Relaxed structures from a DFT study of F on O's site next to interstitial H in Ga2O3 (C2/m)

They can include metastable forms and reference structures, such as a clean host or a free molecule. Learned potentials proposed many of the starting structures, and made any amorphous part.

A periodic cell (FGa68HO101), relaxed in r2SCAN:
171
Lattice="-3.3555 -4.5596 -11.2827 -1.3864 -12.1589 5.6413 -10.8701 6.0794 -5.6413" pbc="T T T"
Ga -13.543 -1.518 -15.257
Ga -13.503 1.528 -15.26
O -13.067 -4.55 -13.492
O -13.076 -1.523 -13.481
O -13.06 1.512 -13.482
Ga -10.182 -3.038 -12.943
Ga -10.192 0 -12.948
O -9.193 -4.557 -12.66
O -9.195 -1.517 -12.654
Ga -13.426 -6.062 -12.334
Ga -13.411 -3.045 -12.316
Ga -13.412 -0.003 -12.323
O -11.554 -6.049 -11.656
O -5.366 -4.541 -11.649
O -11.509 -3.052 -11.631
O -11.52 -0.015 -11.637
O -7.403 -6.033 -11.058
O -13.616 -7.596 -10.929
O -13.582 -4.551 -10.924
O -7.449 -3.046 -10.92
O -13.572 -1.527 -10.914
Ga -5.531 -6.074 -10.273
Ga -11.656 -10.618 -10.239
Ga -11.805 -7.61 -10.22
Ga -11.662 -4.588 -10.237
Ga -5.567 -3.053 -10.238
Ga -11.673 -1.54 -10.234
Ga -11.684 1.505 -10.241
O -9.98 -7.64 -10.024
O -9.749 -10.56 -9.879
O -3.625 -6.06 -9.931
O -9.726 -4.679 -9.856
O -9.76 -1.577 -9.892
O -9.778 1.488 -9.897
Ga -8.759 -6.264 -9.768
Ga -8.747 -8.98 -9.582
Ga -8.773 -3.119 -9.599
Ga -8.791 -0.04 -9.615
H -7.843 -7.454 -9.195
O -12.027 -12.143 -9.081
O -12.123 -9.142 -9.062
O -5.728 -7.594 -9.094
O -12.11 -6.065 -9.064
O -5.942 -4.584 -9.077
O -12.01 -3.065 -9.079
O -5.913 -1.53 -9.072
O -12.027 -0.019 -9.079
O -12.023 3.029 -9.092
O -8.316 -12.174 -7.841
O -8.371 -9.156 -7.762
O -8.331 -3.046 -7.812
O -8.305 0.006 -7.847
F -8.39 -5.941 -7.736
Ga -5.452 -13.678 -7.3
Ga -5.46 -10.636 -7.297
Ga -11.568 -9.12 -7.319
Ga -5.417 -7.599 -7.297
Ga -11.58 -6.069 -7.315
Ga -5.456 -4.558 -7.304
Ga -11.579 -3.032 -7.301
Ga -5.445 -1.524 -7.3
Ga -11.569 -0.002 -7.304
Ga -11.555 3.035 -7.321
O -10.554 -7.584 -7.062
O -4.464 -12.155 -7.017
O -10.595 -10.643 -6.991
O -4.456 -9.128 -6.988
O -4.455 -6.066 -6.989
O -10.584 -4.554 -6.998
O -4.454 -3.046 -7.019
O -10.574 -1.52 -7.006
O -10.567 1.514 -7.031
O -10.568 4.556 -7.039
Ga -8.674 -13.692 -6.681
Ga -8.683 -10.684 -6.672
Ga -2.534 -3.043 -6.697
Ga -8.662 -1.492 -6.692
Ga -8.665 1.524 -6.673
Ga -8.708 -7.694 -6.55
Ga -8.725 -4.451 -6.541
O -6.782 -13.68 -5.993
O -6.785 -10.64 -5.977
O -12.899 -9.117 -6.008
O -6.807 -7.572 -6.032
O -12.905 -6.08 -6.005
O -6.802 -4.558 -5.993
O -6.78 -1.524 -5.992
O -6.776 1.523 -5.99
O -8.839 -12.169 -5.275
O -8.853 -6.086 -5.278
O -2.697 -4.56 -5.285
O -2.701 -1.521 -5.303
O -8.827 0 -5.284
O -8.833 3.042 -5.271
O -8.841 -9.134 -5.212
O -8.846 -3.01 -5.23
Ga -6.949 -12.167 -4.584
Ga -6.938 -9.14 -4.563
Ga -13.077 -7.607 -4.606
Ga -6.937 -6.07 -4.587
Ga -6.932 -3.024 -4.563
Ga -6.942 0.012 -4.587
Ga -6.941 3.053 -4.588
O -5.045 -15.207 -4.257
O -5.043 -12.15 -4.26
O -5.036 -9.113 -4.259
O -11.162 -7.619 -4.295
O -5.033 -6.079 -4.27
O -11.164 -4.563 -4.27
O -5.029 -3.036 -4.283
O -11.175 -1.513 -4.26
O -5.034 0.019 -4.274
O -11.145 1.509 -4.297
Ga -4.074 -13.679 -3.973
Ga -4.037 -10.636 -3.977
Ga -4.037 -7.596 -3.968
Ga -10.195 -6.094 -3.969
Ga -4.039 -4.557 -3.99
Ga -4.043 -1.506 -4.013
Ga -10.166 -0.001 -3.982
Ga -10.2 -9.145 -3.936
Ga -10.206 -3.032 -3.945
O -7.299 -10.651 -3.418
O -7.285 -7.596 -3.443
O -7.292 -4.554 -3.428
O -7.293 -1.505 -3.429
O -7.296 1.531 -3.432
O -3.534 -1.515 -2.266
O -3.583 -13.679 -2.209
O -3.585 -10.63 -2.2
O -9.697 -9.119 -2.183
O -3.574 -7.592 -2.196
O -9.712 -6.096 -2.213
O -3.559 -4.564 -2.226
O -9.71 -3.034 -2.192
O -3.571 1.524 -2.212
Ga -6.829 -7.593 -1.663
Ga -6.841 -1.513 -1.65
Ga -6.826 -10.642 -1.648
Ga -6.833 -4.549 -1.64
O -5.837 -12.165 -1.37
O -5.84 -9.116 -1.375
O -5.84 -6.074 -1.379
O -11.962 -4.555 -1.385
O -5.824 -3.028 -1.399
Ga -3.925 -12.157 -1.054
Ga -10.06 -4.575 -1.059
Ga -3.894 -3.031 -1.098
Ga -3.911 -0.006 -1.085
Ga -3.933 -9.11 -1.039
Ga -10.053 -7.597 -1.023
Ga -3.932 -6.065 -1.034
O -2.04 -9.117 -0.356
O -8.156 -7.595 -0.353
O -2.028 -6.086 -0.358
O -8.207 -4.59 -0.385
O -2.017 -3.041 -0.384
O -10.219 -6.084 0.35
O -4.076 -4.569 0.327
O -4.094 -10.637 0.358
O -4.097 -7.595 0.365
Ga -2.209 -10.638 1.043
Ga -2.19 -4.563 1.026
Ga -2.216 -7.591 1.053
O -6.417 -9.087 1.378
Ga -5.433 -10.612 1.658
Ga -5.44 -7.544 1.668
O -2.539 -12.163 2.194
O -2.551 -9.12 2.206
O -2.563 -6.067 2.21
Ga -2.074 -12.16 3.969
